Relaxed point defects in HfB2O5 (P21/c)

Each is one defect in a periodic cell, named by the atoms that it adds and removes. Nearby atoms may have rearranged, and its site needn't be the most stable one. Unless it was free, the lattice is the bulk crystal's, which may come from another functional.

One interstitial Ag atom (AgB32Hf16O80, charge +1), loosely relaxed in r2SCAN:
129
Lattice="8.7693 -6.9064 0.0035 -8.7693 -6.9064 -0.0035 0.1154 -6.9064 -8.9687" pbc="T T T"
Ag -4.286 -13.686 -8.924
O 1.078 -17.922 -8.669
O -3.269 -11.076 -8.693
O 1.123 -11.018 -8.685
O 5.499 -11.018 -8.676
O 1.635 -15.351 -8.475
O 6.016 -15.36 -8.47
O 1.619 -8.431 -8.473
O -2.68 -15.37 -8.421
B -6.643 -11.914 -8.299
B -2.143 -11.905 -8.275
B 2.178 -11.926 -8.292
B 6.565 -11.932 -8.288
O -7.235 -13.088 -7.626
O 1.554 -13.079 -7.617
O 5.927 -13.084 -7.627
B 2.135 -14.411 -7.481
B 6.513 -14.412 -7.476
O -2.682 -13.066 -7.473
Hf 0.108 -16.499 -7.432
B -2.165 -14.445 -7.398
O 3.552 -14.441 -7.369
Hf -4.288 -9.587 -7.448
Hf 0.086 -9.579 -7.441
Hf 4.484 -9.632 -7.399
O -0.842 -7.526 -7.356
B 2.075 -7.518 -7.432
O -1.243 -18.322 -7.258
O -0.768 -14.477 -7.325
O -5.638 -11.427 -7.285
O -1.213 -11.358 -7.263
O 3.148 -11.407 -7.26
O -5.279 -14.491 -7.198
O -2.96 -14.898 -6.182
O 1.419 -14.88 -6.206
O -2.977 -7.971 -6.209
O 1.377 -7.983 -6.186
O -7.757 -10.989 -6.099
O -3.371 -10.968 -6.099
O 1.01 -10.976 -6.103
O 5.401 -10.988 -6.093
Hf 0.09 -13.027 -6.011
Hf 4.459 -13.038 -6.047
B -6.343 -10.963 -5.998
B 2.42 -10.951 -5.982
B 6.823 -10.954 -5.981
B -1.953 -10.931 -5.973
Hf 0.059 -6.125 -6.014
Hf -4.296 -13.025 -5.93
O -5.756 -9.639 -5.85
O -1.358 -16.543 -5.817
O -1.364 -9.613 -5.819
O 3.012 -9.633 -5.811
B -2.001 -15.4 -5.15
B 2.366 -15.398 -5.185
B -2.008 -8.469 -5.171
B 2.373 -8.481 -5.151
O -5.831 -11.895 -4.993
O -1.455 -11.882 -4.989
O 2.926 -11.9 -5.006
O 7.324 -11.891 -4.989
O -0.952 -14.472 -4.769
O 3.43 -14.48 -4.801
O -0.958 -7.555 -4.763
O 3.43 -7.571 -4.724
O -3.312 -13.131 -4.18
O 1.062 -13.136 -4.218
O -3.314 -6.226 -4.248
O 1.076 -6.236 -4.215
O -7.197 -8.815 -3.994
O -2.82 -8.808 -3.992
O 1.562 -8.813 -3.984
O 5.96 -8.804 -3.97
B -2.248 -12.209 -3.796
B 2.114 -12.214 -3.834
B -2.256 -5.317 -3.826
B 2.126 -5.323 -3.807
O 1.473 -11.071 -3.16
O 5.875 -11.071 -3.159
O 1.483 -4.176 -3.156
O -2.899 -11.065 -3.132
Hf 0.02 -14.586 -2.974
B -6.699 -9.762 -3.006
B 2.061 -9.752 -2.993
B 6.467 -9.751 -2.994
B -2.313 -9.739 -2.986
Hf -4.356 -7.683 -3.045
Hf 0.057 -7.667 -2.964
O -5.281 -9.727 -2.883
O -0.898 -9.714 -2.878
O 3.484 -9.717 -2.883
O 7.878 -9.726 -2.874
Hf 4.429 -7.665 -2.923
O -1.304 -12.728 -2.774
O 3.072 -12.724 -2.805
O -1.261 -5.811 -2.791
O 3.095 -5.822 -2.77
O -3.372 -6.245 -1.779
O 0.884 -13.158 -1.666
O -3.024 -9.267 -1.707
O 1.359 -9.292 -1.72
O 5.738 -9.297 -1.715
O 1.341 -2.418 -1.716
B 2.279 -13.171 -1.59
Hf 4.4 -11.064 -1.579
O 0.959 -6.266 -1.622
O 5.331 -6.259 -1.608
B -2.021 -13.199 -1.499
Hf -4.366 -11.11 -1.529
Hf -0.002 -11.109 -1.546
O -5.927 -7.622 -1.465
B -1.956 -6.286 -1.547
B 2.373 -6.288 -1.5
Hf 0.033 -4.212 -1.539
O -1.409 -7.616 -1.359
O 2.954 -7.619 -1.353
O 7.328 -7.625 -1.362
B -6.491 -8.785 -0.7
B -2.03 -8.775 -0.687
B 2.319 -8.771 -0.686
B 6.71 -8.776 -0.682
O -6.017 -5.285 -0.593
O -1.519 -12.261 -0.504
O -1.502 -5.371 -0.502
O 2.871 -5.344 -0.505
O -0.989 -9.683 -0.3
O 3.392 -9.676 -0.299
O -5.38 -9.629 -0.284
O -1.003 -2.777 -0.297

One interstitial Ag atom (AgB32Hf16O80, charge +3), loosely relaxed in r2SCAN:
129
Lattice="8.7693 -6.9064 0.0035 -8.7693 -6.9064 -0.0035 0.1154 -6.9064 -8.9687" pbc="T T T"
Ag 4.5 -13.825 -8.966
O 1.123 -17.935 -8.681
O -3.26 -11.076 -8.669
O 5.488 -11.062 -8.711
O 1.097 -11.015 -8.675
O -2.75 -15.382 -8.462
O 1.613 -8.449 -8.482
O 6.089 -15.465 -8.384
O 1.617 -15.379 -8.445
B -6.596 -11.954 -8.293
B -2.182 -11.979 -8.273
B 2.134 -11.911 -8.292
B 6.598 -11.89 -8.332
O 1.518 -13.094 -7.664
O 5.907 -13.146 -7.705
O -7.227 -13.096 -7.621
O -2.827 -13.119 -7.609
B -2.244 -14.443 -7.468
B 2.044 -14.409 -7.465
B 2.122 -7.519 -7.488
Hf 0.072 -16.522 -7.434
O -5.227 -14.461 -7.374
Hf -4.257 -9.742 -7.384
Hf 0.112 -9.611 -7.427
Hf 4.47 -9.586 -7.442
B -2.189 -7.603 -7.397
O -0.827 -14.472 -7.341
O 3.54 -14.427 -7.329
O -5.621 -11.451 -7.251
O 3.132 -11.451 -7.269
O 7.495 -11.481 -7.251
O -0.814 -7.53 -7.329
O -1.234 -11.455 -7.23
O -2.976 -14.908 -6.199
O 1.434 -14.855 -6.195
O 1.399 -7.996 -6.212
O -2.953 -7.944 -6.167
Hf -4.316 -13.068 -6.052
O -7.767 -10.996 -6.105
O -3.366 -11.046 -6.071
O 1.005 -11.006 -6.095
O 5.38 -11.029 -6.087
Hf 0.049 -13.046 -6.003
B -6.355 -10.973 -5.979
B -1.939 -10.988 -5.962
B 2.415 -10.972 -5.99
B 6.798 -10.991 -5.965
Hf 0.098 -6.144 -6.002
Hf 4.462 -12.988 -5.857
O 3.003 -9.653 -5.85
O -5.755 -9.639 -5.852
O -1.381 -16.576 -5.849
O -1.386 -9.649 -5.836
B -1.996 -15.417 -5.181
B 2.387 -15.395 -5.164
B 2.346 -8.513 -5.196
B -1.999 -8.502 -5.139
O -5.843 -11.908 -4.992
O -1.451 -11.914 -4.954
O 2.921 -11.894 -4.969
O 7.309 -11.92 -4.973
O -0.945 -14.508 -4.773
O 3.448 -14.485 -4.761
O -0.945 -7.592 -4.756
O 3.423 -7.599 -4.819
O -3.334 -13.169 -4.204
O 1.059 -13.144 -4.193
O 1.058 -6.247 -4.207
O -3.308 -6.24 -4.147
O 5.963 -8.852 -3.993
O -7.205 -8.832 -4.014
O -2.813 -8.837 -3.975
O 1.575 -8.824 -3.988
B -2.274 -12.258 -3.801
B 2.111 -12.235 -3.785
B -2.232 -5.325 -3.77
B 2.113 -5.338 -3.825
O -2.9 -11.106 -3.117
O 1.495 -11.077 -3.117
O 5.88 -11.092 -3.111
Hf 4.423 -7.758 -3.104
O 1.5 -4.19 -3.127
Hf 0.064 -14.605 -2.964
B -6.716 -9.758 -3.006
B -2.301 -9.772 -2.988
B 2.085 -9.755 -2.998
B 6.468 -9.773 -2.97
Hf 0.016 -7.695 -2.963
O -5.289 -9.698 -2.896
O -0.889 -9.75 -2.863
O 3.503 -9.717 -2.874
O 7.878 -9.739 -2.866
Hf -4.338 -7.674 -2.915
O -1.321 -12.799 -2.77
O 3.09 -12.743 -2.767
O 3.066 -5.896 -2.798
O -1.286 -5.843 -2.753
O -3.035 -9.295 -1.717
O 1.388 -9.267 -1.711
O 5.751 -9.296 -1.691
O 1.348 -2.384 -1.734
O 0.943 -13.18 -1.624
Hf -4.398 -11.004 -1.585
O -3.427 -6.285 -1.594
O 0.926 -6.308 -1.636
O 5.343 -6.32 -1.632
B 2.302 -6.236 -1.568
B -1.93 -13.243 -1.5
Hf 4.415 -11.161 -1.519
Hf 0.041 -11.13 -1.529
B -6.41 -6.301 -1.501
B -2.007 -6.32 -1.476
Hf 0.001 -4.228 -1.537
O -5.827 -7.625 -1.358
O -1.428 -7.65 -1.347
O 7.365 -7.652 -1.298
O 2.974 -7.6 -1.255
B -6.473 -8.766 -0.695
B -2.06 -8.792 -0.674
B 6.751 -8.835 -0.67
B 2.285 -8.856 -0.63
O 2.795 -5.281 -0.578
O -1.504 -12.273 -0.521
O -5.906 -5.363 -0.505
O -1.498 -5.39 -0.482
O -5.395 -9.669 -0.299
O -1.011 -9.717 -0.281
O 3.395 -9.687 -0.253
O -0.981 -2.825 -0.292

One interstitial Ag atom (AgB32Hf16O80, charge -1), loosely relaxed in r2SCAN:
129
Lattice="8.7693 -6.9064 0.0035 -8.7693 -6.9064 -0.0035 0.1154 -6.9064 -8.9687" pbc="T T T"
O -3.188 -11.216 -8.841
O 1.139 -17.92 -8.681
O 1.083 -10.979 -8.712
O 5.467 -11.005 -8.694
O 6.069 -15.016 -8.645
O -2.759 -15.401 -8.477
O 1.646 -15.319 -8.49
O 1.591 -8.381 -8.526
B -2.185 -12.146 -8.362
B 2.107 -11.902 -8.298
B 6.545 -11.864 -8.273
B -6.584 -11.959 -8.248
O 1.358 -13.031 -7.688
O -2.854 -13.178 -7.648
O -7.285 -13.09 -7.639
Ag 3.8 -16.178 -7.522
B -2.266 -14.484 -7.464
B 2.052 -14.285 -7.496
B 6.58 -14.219 -7.491
O 5.923 -12.968 -7.536
Hf -2.557 -9.776 -7.527
B 2.095 -7.49 -7.504
Hf 0.121 -16.494 -7.43
O -5.252 -14.439 -7.375
Hf 0.139 -9.567 -7.39
Hf 4.432 -9.57 -7.441
O -0.8 -7.369 -7.357
O -1.263 -18.249 -7.262
O -0.852 -14.492 -7.344
O 3.407 -14.02 -7.335
O 3.066 -11.399 -7.254
O -5.667 -11.533 -7.174
O -1.25 -11.506 -7.235
O -2.986 -14.916 -6.204
O 1.396 -14.869 -6.21
O -2.863 -7.97 -6.249
O 1.398 -7.953 -6.219
O -7.8 -11.02 -6.091
O 5.373 -10.917 -6.092
Hf 0.079 -13.07 -6.002
Hf -4.363 -13.04 -6.02
Hf 4.421 -12.976 -5.994
O -3.309 -11.158 -5.98
O 0.973 -11.025 -6.044
B 2.381 -10.951 -5.977
B 6.796 -10.924 -5.974
Hf 0.098 -6.099 -5.988
B -6.362 -10.99 -5.927
O 2.968 -9.621 -5.857
O -1.348 -16.535 -5.795
B -1.945 -11.105 -5.744
O -1.402 -9.735 -5.679
O -5.859 -9.712 -5.588
B -2.015 -15.404 -5.162
B 2.35 -8.474 -5.191
B 2.355 -15.412 -5.127
B -2.006 -8.466 -5.116
O 2.927 -11.859 -4.961
O 7.275 -11.901 -4.995
O -5.877 -11.964 -4.949
O -1.373 -11.985 -4.865
O -0.963 -14.481 -4.75
O 3.421 -14.476 -4.767
O -0.94 -7.595 -4.756
O 3.412 -7.58 -4.768
O -3.314 -13.18 -4.184
O 1.078 -13.134 -4.193
O 1.046 -6.257 -4.16
O -3.334 -6.244 -4.19
O 1.513 -8.838 -4.054
O -2.841 -8.801 -3.968
O 5.938 -8.837 -4.006
O -7.234 -8.768 -3.933
B 2.12 -12.212 -3.79
B -2.286 -5.328 -3.803
B 2.104 -5.341 -3.772
B -2.282 -12.272 -3.74
O -2.95 -11.096 -3.164
O 1.478 -11.07 -3.116
O 5.851 -11.084 -3.123
B 2.053 -9.733 -3.055
O 1.448 -4.175 -3.14
Hf 0.061 -14.56 -2.97
B -6.735 -9.757 -2.976
B -2.344 -9.782 -2.987
B 6.435 -9.758 -3.002
O 3.464 -9.694 -3.002
Hf -4.368 -7.683 -2.966
Hf 0.047 -7.696 -2.953
Hf 4.412 -7.69 -2.967
O -0.934 -9.781 -2.878
O -5.32 -9.744 -2.85
O 7.85 -9.737 -2.875
O -1.308 -5.84 -2.777
O -1.302 -12.689 -2.717
O 3.087 -12.711 -2.749
O 3.076 -5.822 -2.743
O 1.274 -9.205 -1.794
O 5.702 -9.215 -1.756
O -3.05 -9.333 -1.713
O 1.307 -2.397 -1.707
O 0.944 -13.159 -1.614
Hf 4.31 -11.139 -1.566
O -3.421 -6.348 -1.629
O 0.939 -6.288 -1.617
O 5.342 -6.268 -1.61
B -2.015 -13.174 -1.486
Hf -4.414 -11.135 -1.537
Hf 0.019 -11.119 -1.522
B -2.011 -6.367 -1.531
B -6.415 -6.308 -1.473
B 2.353 -6.301 -1.487
Hf -0.021 -4.236 -1.544
O -1.438 -7.695 -1.403
O -5.852 -7.647 -1.406
O 2.957 -7.622 -1.359
O 7.394 -7.598 -1.431
B 2.279 -8.784 -0.771
B 6.715 -8.673 -0.799
B -6.49 -8.774 -0.695
B -2.075 -8.821 -0.693
O 3.214 -9.822 -0.58
O -1.527 -12.267 -0.462
O -1.424 -5.527 -0.482
O 2.824 -5.352 -0.49
O -5.891 -5.446 -0.445
O -5.43 -9.68 -0.287
O -0.999 -9.702 -0.287
O -1.158 -2.813 -0.319

One interstitial Ag atom (AgB32Hf16O80, atomic moments summing to 0.9 μB), loosely relaxed in r2SCAN:
129
Lattice="8.7693 -6.9064 0.0035 -8.7693 -6.9064 -0.0035 0.1154 -6.9064 -8.9687" pbc="T T T"
O -3.213 -11.217 -8.823
O 1.146 -17.915 -8.68
O 1.078 -10.968 -8.703
O 5.475 -11.007 -8.691
O 6.018 -15.03 -8.638
O -2.754 -15.394 -8.477
O 1.653 -15.314 -8.494
O 1.608 -8.401 -8.51
B -2.188 -12.145 -8.359
B -6.587 -11.958 -8.252
B 2.113 -11.9 -8.292
B 6.553 -11.866 -8.272
O 1.36 -13.024 -7.682
O -2.84 -13.173 -7.63
O -7.292 -13.094 -7.645
Ag 3.751 -16.191 -7.536
B -2.259 -14.486 -7.458
B 2.054 -14.278 -7.498
B 6.555 -14.234 -7.491
O 5.934 -12.97 -7.527
Hf -2.637 -9.8 -7.532
B 2.104 -7.481 -7.499
Hf 0.114 -16.502 -7.433
O -5.249 -14.428 -7.37
Hf 0.198 -9.553 -7.401
Hf 4.452 -9.575 -7.444
O -0.819 -7.442 -7.363
O -1.252 -18.255 -7.259
O -0.844 -14.494 -7.336
O 3.415 -14.024 -7.34
O 3.072 -11.399 -7.253
O -5.664 -11.539 -7.174
O -1.267 -11.471 -7.244
O -2.893 -7.979 -6.253
O -2.986 -14.922 -6.2
O 1.405 -14.868 -6.21
O 1.394 -7.959 -6.22
O -7.794 -11.024 -6.085
O 0.974 -10.993 -6.06
O 5.378 -10.919 -6.09
Hf 0.083 -13.087 -5.994
Hf -4.362 -13.045 -6.019
Hf 4.419 -12.965 -5.994
O -3.306 -11.138 -5.989
B 2.39 -10.943 -5.977
B 6.801 -10.926 -5.971
Hf 0.084 -6.099 -5.998
B -6.36 -10.998 -5.924
O 2.978 -9.617 -5.861
O -1.344 -16.537 -5.791
B -1.926 -11.11 -5.774
O -1.401 -9.714 -5.741
O -5.843 -9.711 -5.597
B -2.013 -15.407 -5.156
B 2.355 -8.477 -5.187
B 2.358 -15.41 -5.123
B -2.017 -8.459 -5.123
O 2.914 -11.858 -4.963
O 7.278 -11.904 -4.993
O -5.866 -11.962 -4.947
O -1.367 -11.973 -4.872
O 3.421 -14.475 -4.767
O -0.949 -7.594 -4.766
O 3.411 -7.578 -4.768
O -0.96 -14.482 -4.748
O -3.309 -13.177 -4.191
O 1.075 -13.139 -4.191
O 1.045 -6.255 -4.174
O -3.333 -6.248 -4.192
O 1.514 -8.838 -4.054
O -2.84 -8.813 -3.981
O 5.947 -8.834 -3.992
O -7.234 -8.773 -3.934
B 2.114 -12.214 -3.788
B -2.285 -5.331 -3.803
B 2.106 -5.342 -3.777
B -2.279 -12.269 -3.742
O -2.943 -11.096 -3.161
O 1.474 -11.074 -3.115
O 5.847 -11.088 -3.124
B 2.047 -9.736 -3.055
O 1.449 -4.178 -3.142
Hf 0.057 -14.565 -2.953
B -6.732 -9.76 -2.979
B -2.339 -9.781 -2.991
B 6.433 -9.764 -2.989
O 3.461 -9.705 -2.998
Hf -4.363 -7.686 -2.962
Hf 0.042 -7.694 -2.952
Hf 4.419 -7.684 -2.964
O -0.929 -9.773 -2.885
O -5.318 -9.746 -2.852
O 3.085 -12.712 -2.752
O 7.848 -9.75 -2.84
O -1.308 -5.84 -2.779
O -1.299 -12.698 -2.722
O 3.076 -5.821 -2.746
O 1.276 -9.209 -1.796
O -3.048 -9.327 -1.718
O 5.703 -9.23 -1.745
O 1.312 -2.403 -1.701
O 0.944 -13.165 -1.612
Hf 4.301 -11.147 -1.588
O -3.425 -6.336 -1.63
O 0.936 -6.277 -1.624
O 5.341 -6.267 -1.612
B -2.016 -13.174 -1.486
Hf -4.404 -11.133 -1.531
Hf 0.014 -11.12 -1.517
B -2.014 -6.363 -1.533
B -6.415 -6.31 -1.475
B 2.353 -6.295 -1.491
Hf -0.005 -4.245 -1.547
O -1.436 -7.686 -1.4
O -5.847 -7.647 -1.4
O 2.953 -7.615 -1.366
O 7.386 -7.6 -1.416
B 2.279 -8.776 -0.783
B 6.696 -8.665 -0.786
B -6.473 -8.781 -0.7
B -2.072 -8.816 -0.696
O 3.238 -9.802 -0.58
O -1.524 -12.269 -0.462
O -1.436 -5.504 -0.488
O -5.893 -5.435 -0.454
O 2.816 -5.342 -0.493
O -5.418 -9.681 -0.288
O -0.998 -9.7 -0.29
O -1.173 -2.784 -0.244

One interstitial Ag atom (AgB32Hf16O80, charge +2, atomic moments summing to 1 μB), loosely relaxed in r2SCAN:
129
Lattice="8.7693 -6.9064 0.0035 -8.7693 -6.9064 -0.0035 0.1154 -6.9064 -8.9687" pbc="T T T"
O 1.096 -17.912 -8.679
O -3.278 -11.055 -8.709
O 1.124 -11.011 -8.685
O 5.503 -11.034 -8.676
O 6.018 -15.359 -8.468
O 1.625 -15.341 -8.482
O 1.618 -8.436 -8.464
O -2.675 -15.408 -8.405
B -6.633 -11.905 -8.297
B -2.163 -11.891 -8.307
B 2.176 -11.928 -8.293
B 6.576 -11.942 -8.282
O -7.248 -13.078 -7.647
O -2.791 -13.094 -7.609
O 1.55 -13.075 -7.619
O 5.937 -13.09 -7.62
B 2.129 -14.406 -7.488
B 6.519 -14.417 -7.472
B 2.061 -7.495 -7.453
Hf 0.112 -16.495 -7.433
B -2.179 -14.453 -7.399
O 3.548 -14.44 -7.372
Hf 4.502 -9.68 -7.39
Hf -4.291 -9.575 -7.449
Hf 0.077 -9.587 -7.44
O -0.835 -7.534 -7.352
O -5.252 -14.431 -7.282
O -0.793 -14.435 -7.326
O -5.633 -11.428 -7.279
O -1.243 -11.409 -7.263
O 3.149 -11.417 -7.256
O -1.237 -18.331 -7.248
O -2.956 -14.864 -6.177
O 1.409 -14.88 -6.212
O -2.976 -7.975 -6.206
O 1.41 -7.955 -6.196
Hf 4.46 -13.042 -6.051
O -7.76 -10.984 -6.104
O -3.379 -10.986 -6.098
O 1.008 -10.971 -6.104
O 5.402 -11.004 -6.084
Hf 0.097 -13.022 -6.005
B -6.349 -10.955 -5.999
B -1.961 -10.95 -5.976
B 6.827 -10.96 -5.974
B 2.419 -10.949 -5.981
Hf 0.054 -6.122 -6.009
Hf -4.296 -12.989 -5.9
O -5.761 -9.633 -5.855
O -1.372 -16.537 -5.832
O -1.371 -9.631 -5.836
O 3.014 -9.621 -5.836
B 2.355 -15.397 -5.193
B -2.002 -8.479 -5.179
B 2.381 -8.47 -5.16
B -1.999 -15.392 -5.147
O -5.841 -11.881 -4.985
O -1.46 -11.893 -4.987
O 2.928 -11.889 -4.999
O 7.321 -11.891 -4.973
O -0.947 -14.474 -4.765
O 3.425 -14.479 -4.813
O -0.952 -7.567 -4.771
O 3.44 -7.558 -4.751
O -3.31 -13.128 -4.165
O 1.063 -13.133 -4.213
O -3.325 -6.235 -4.228
O 1.068 -6.226 -4.207
O -7.195 -8.807 -3.995
O -2.813 -8.818 -3.996
O 1.564 -8.809 -4.001
O 5.958 -8.811 -3.975
B -2.241 -12.21 -3.785
B 2.115 -12.215 -3.83
B -2.265 -5.324 -3.817
B 2.117 -5.314 -3.799
O -2.894 -11.067 -3.127
O 1.488 -11.069 -3.145
O 5.871 -11.079 -3.139
Hf -4.354 -7.71 -3.083
O 1.487 -4.162 -3.142
Hf 0.016 -14.583 -2.972
B 6.467 -9.751 -2.993
B -6.693 -9.749 -3.006
B -2.307 -9.745 -2.982
B 2.058 -9.74 -3.001
Hf 0.061 -7.671 -2.969
O -5.275 -9.712 -2.883
O -0.895 -9.715 -2.877
O 3.483 -9.695 -2.89
O 7.878 -9.729 -2.87
Hf 4.428 -7.659 -2.923
O -1.295 -12.727 -2.766
O 3.072 -12.744 -2.801
O -1.293 -5.837 -2.782
O 3.092 -5.819 -2.772
O 0.908 -13.171 -1.652
O -3.021 -9.27 -1.702
O 1.353 -9.275 -1.731
O 5.736 -9.284 -1.718
O -3.402 -6.268 -1.7
O 1.359 -2.383 -1.715
B 2.295 -13.153 -1.579
Hf 4.385 -11.021 -1.584
O 0.951 -6.26 -1.626
O 5.337 -6.26 -1.602
B -2.014 -13.201 -1.49
Hf -4.361 -11.124 -1.532
Hf 0.001 -11.11 -1.546
B -1.945 -6.297 -1.525
B 2.366 -6.283 -1.502
Hf 0.038 -4.207 -1.538
O -5.861 -7.605 -1.373
O 2.948 -7.61 -1.355
O 7.334 -7.625 -1.355
O -1.407 -7.622 -1.334
B -6.49 -8.807 -0.674
B -2.02 -8.795 -0.684
B 2.309 -8.757 -0.692
B 6.709 -8.772 -0.681
O -5.979 -5.291 -0.576
O -1.509 -12.266 -0.496
O -1.502 -5.357 -0.513
O 2.867 -5.341 -0.506
O -0.981 -9.694 -0.298
O 3.382 -9.665 -0.299
O -5.376 -9.644 -0.271
O -1.007 -2.782 -0.293
Ag -4.385 -6.895 -0.006
